Relaxed structures from a DFT study of S substituting for Si at the coincidence interface of C54 TiSi2(001) with Ta-terminated WC-type TaN(0001)

They can include metastable forms and reference structures, such as a clean host or a free molecule. Learned potentials proposed many of the starting structures, and made any amorphous part.

A slab (N57SSi83Ta76Ti42), relaxed in r2SCAN with the first 59 atoms held:
259
Lattice="11.873 4.1324 0 2.3153 12.3972 0 0 0 34.83" pbc="T T F"
N 11.844 4.145 13.745
N 8.96 4.377 13.738
N 6.085 4.59 13.733
N 10.556 6.762 13.746
N 7.686 6.989 13.722
N 4.837 7.207 13.717
N 1.982 7.398 13.747
N 12.201 9.172 13.735
N 6.466 9.595 13.705
N 3.54 9.807 13.711
N 9.671 14.342 13.713
N 4.454 2.196 13.775
N 1.575 2.393 13.783
N 3.201 4.788 13.755
N 9.325 9.377 13.777
N 10.945 11.767 13.788
N 8.063 11.978 13.762
N 5.159 12.203 13.761
N 12.563 14.166 13.763
Ta 7.452 3.585 15.12
Ta 4.952 8.907 15.101
Ta 4.6 3.892 15.247
Ta 1.677 4.059 15.21
Ta 11.893 5.793 15.221
Ta 8.993 6.063 15.205
Ta 6.201 6.26 15.228
Ta 3.402 6.442 15.21
Ta 10.73 8.451 15.205
Ta 7.803 8.623 15.22
Ta 2.095 9.028 15.248
Ta 12.369 10.837 15.216
Ta 6.556 11.261 15.179
Ta 3.634 11.432 15.209
Ta 11.091 13.462 15.218
Ta 8.157 13.649 15.183
Ta 2.965 1.464 15.34
Ta 9.436 11.041 15.331
Ta 12.641 15.888 15.252
Si 10.111 5.504 17.448
Si 2.297 7.098 17.423
Si 11.968 9.564 17.449
Si 7.32 9.838 17.435
Si 5.025 10.939 17.399
Si 9.688 13.972 17.405
Si 5.088 2.686 17.46
Si 5.08 5.472 17.479
Si 7.348 7.04 17.46
Si 12.4 7.008 17.458
Ti 7.539 4.386 17.619
Ti 4.884 8.118 17.614
Si 2.646 9.87 17.597
Si 12.076 15.005 17.581
Ti 2.792 4.176 17.679
Ti 9.619 8.371 17.657
Ti 11.904 12.332 17.666
Ti 2.766 12.532 17.655
Ti 7.364 12.45 17.655
Si 2.771 1.491 17.88
Si 9.625 11.016 17.877
Ta 2.973 1.469 6.51
Ta 7.47 3.642 6.503
Ta 4.588 3.86 6.507
Ta 1.707 4.078 6.51
Ta 11.966 5.819 6.509
Ta 9.086 6.036 6.504
Ta 6.204 6.253 6.501
Ta 3.323 6.47 6.504
Ta 10.701 8.429 6.508
Ta 7.821 8.647 6.503
Ta 4.939 8.864 6.5
Ta 2.058 9.081 6.504
Ta 12.316 10.82 6.508
Ta 9.436 11.039 6.509
Ta 6.555 11.258 6.506
Ta 3.674 11.475 6.506
Ta 11.05 13.43 6.507
Ta 8.169 13.648 6.508
Ta 12.666 15.823 6.506
N 4.471 2.192 7.983
N 1.591 2.411 7.985
N 11.849 4.152 7.981
N 8.969 4.368 7.977
N 6.086 4.585 7.976
N 3.206 4.802 7.981
N 10.585 6.762 7.981
N 7.704 6.979 7.975
N 4.822 7.195 7.974
N 1.941 7.413 7.979
N 12.2 9.153 7.983
N 9.32 9.373 7.981
N 6.439 9.59 7.975
N 3.556 9.807 7.976
N 10.934 11.763 7.983
N 8.055 11.981 7.982
N 5.172 12.2 7.981
N 12.549 14.155 7.979
N 9.668 14.371 7.98
Ta 2.971 1.469 9.411
Ta 7.468 3.642 9.397
Ta 4.586 3.859 9.404
Ta 1.707 4.077 9.408
Ta 11.964 5.819 9.407
Ta 9.084 6.036 9.399
Ta 6.204 6.253 9.395
Ta 3.322 6.469 9.399
Ta 10.7 8.429 9.405
Ta 7.821 8.647 9.398
Ta 4.939 8.864 9.392
Ta 2.058 9.08 9.4
Ta 12.316 10.82 9.406
Ta 9.436 11.039 9.409
Ta 6.554 11.258 9.401
Ta 3.672 11.475 9.401
Ta 11.05 13.429 9.404
Ta 8.168 13.647 9.404
Ta 12.665 15.823 9.402
N 4.823 7.195 10.845
N 6.442 9.592 10.847
N 3.555 9.808 10.849
N 4.466 2.191 10.867
N 1.59 2.409 10.869
N 11.846 4.152 10.86
N 8.968 4.368 10.852
N 6.084 4.584 10.852
N 3.205 4.799 10.859
N 10.582 6.762 10.859
N 7.703 6.98 10.851
N 1.944 7.412 10.858
N 12.2 9.154 10.862
N 9.322 9.376 10.861
N 10.935 11.761 10.865
N 8.057 11.98 10.861
N 5.171 12.204 10.863
N 12.551 14.155 10.859
N 9.668 14.368 10.854
Ta 2.965 1.468 12.334
Ta 7.467 3.639 12.291
Ta 4.583 3.856 12.313
Ta 1.704 4.075 12.317
Ta 11.957 5.819 12.316
Ta 9.082 6.037 12.303
Ta 6.2 6.252 12.294
Ta 3.327 6.464 12.304
Ta 10.699 8.433 12.312
Ta 7.825 8.654 12.299
Ta 4.942 8.866 12.281
Ta 2.059 9.081 12.308
Ta 12.321 10.821 12.314
Ta 9.443 11.039 12.332
Ta 6.557 11.261 12.303
Ta 3.67 11.477 12.304
Ta 11.054 13.424 12.311
Ta 8.168 13.643 12.307
Ta 12.662 15.821 12.311
Ti 3.796 6.253 19.627
Ti 8.616 6.257 19.611
Si 8.68 3.512 19.704
Si 10.969 4.831 19.716
Si 1.41 4.878 19.693
Si 6.187 4.852 19.686
Si 10.999 7.625 19.669
Si 6.231 7.662 19.695
Si 3.723 8.989 19.716
Ti 6.153 10.379 19.703
Si 13.297 11.804 19.724
Ti 8.56 14.522 19.712
Ti 1.459 2.141 19.804
Si 3.913 3.479 19.784
Si 8.49 9.033 19.771
Ti 10.949 10.357 19.791
Si 3.852 11.773 19.804
Si 8.531 11.793 19.829
Si 6.186 13.099 19.836
Si 10.86 13.123 19.798
Ti 13.295 14.515 19.776
Si 8.545 4.882 21.815
Ti 10.977 6.248 21.844
Ti 6.193 6.255 21.84
Si 3.857 7.626 21.849
Si 8.603 7.628 21.824
Si 1.455 0.721 21.906
Ti 3.852 2.122 21.92
Si 1.508 3.548 21.89
Si 6.257 3.537 21.855
Si 3.791 4.881 21.852
Ti 1.436 6.256 21.863
Si 6.119 8.973 21.866
Si 10.909 8.957 21.876
Ti 3.798 10.357 21.908
Ti 8.538 10.38 21.914
Si 6.202 11.739 21.921
Si 10.951 11.774 21.888
Si 13.272 13.123 21.888
Si 8.509 13.153 21.904
Ti 10.921 14.539 21.875
Si 13.325 15.907 21.882
Si 9.74 6.929 23.945
Si 0.298 1.438 24.011
Si 2.602 2.807 24.009
Si 7.364 2.794 23.964
Ti 5.032 4.2 24.006
Ti 9.755 4.186 23.972
Si 2.681 5.587 23.997
Si 7.417 5.607 23.977
Si 4.981 6.938 24.029
Ti 2.631 8.315 24.001
Ti 7.395 8.329 23.982
Ti 12.133 8.317 24.002
Si 9.8 9.705 23.972
Si 2.566 11.079 24.013
Si 12.104 11.073 24.001
Ti 4.972 12.438 24.026
Ti 9.733 12.445 23.999
Si 7.37 13.813 24.037
Si 12.142 13.836 23.998
Si 5.038 9.679 24.058
Si 7.321 11.039 24.064
Si 2.633 1.467 26.131
Si 4.969 2.778 26.128
Ti 7.392 4.154 26.078
Si 9.741 5.608 26.077
Si 2.638 6.929 26.14
Si 7.358 6.927 26.106
Si 12.083 6.943 26.138
Ti 9.782 8.324 26.076
Si 2.619 9.712 26.123
Si 12.176 9.7 26.121
Si 9.771 11.049 26.098
Si 9.72 13.843 26.105
Si 12.023 15.214 26.113
Ti 2.646 4.19 26.157
Si 5.124 5.571 26.193
Si 7.456 9.635 26.22
Si 4.954 11.064 26.175
Ti 7.338 12.441 26.221
Ti 2.565 12.453 26.2
Ti 12.134 12.457 26.175
Ti 5.015 8.311 26.284
Si 1.347 4.874 28.246
Si 10.716 4.954 28.213
Ti 3.889 6.231 28.243
Ti 8.506 6.257 28.219
Si 10.937 7.681 28.247
Ti 10.993 10.414 28.246
Si 8.713 11.546 28.213
Si 10.751 13.18 28.208
Ti 8.467 14.419 28.246
Ti 13.188 14.564 28.218
Ti 1.379 2.138 28.258
Si 4.003 3.541 28.264
Si 8.532 3.466 28.275
Si 1.539 7.5 28.28
Si 3.428 9.122 28.327
Ti 6.232 10.417 28.255
Si 3.905 11.727 28.295
Si 5.932 13.273 28.267
Si 6.324 4.704 28.401
Si 8.667 8.898 28.357
S 5.271 8.215 28.965
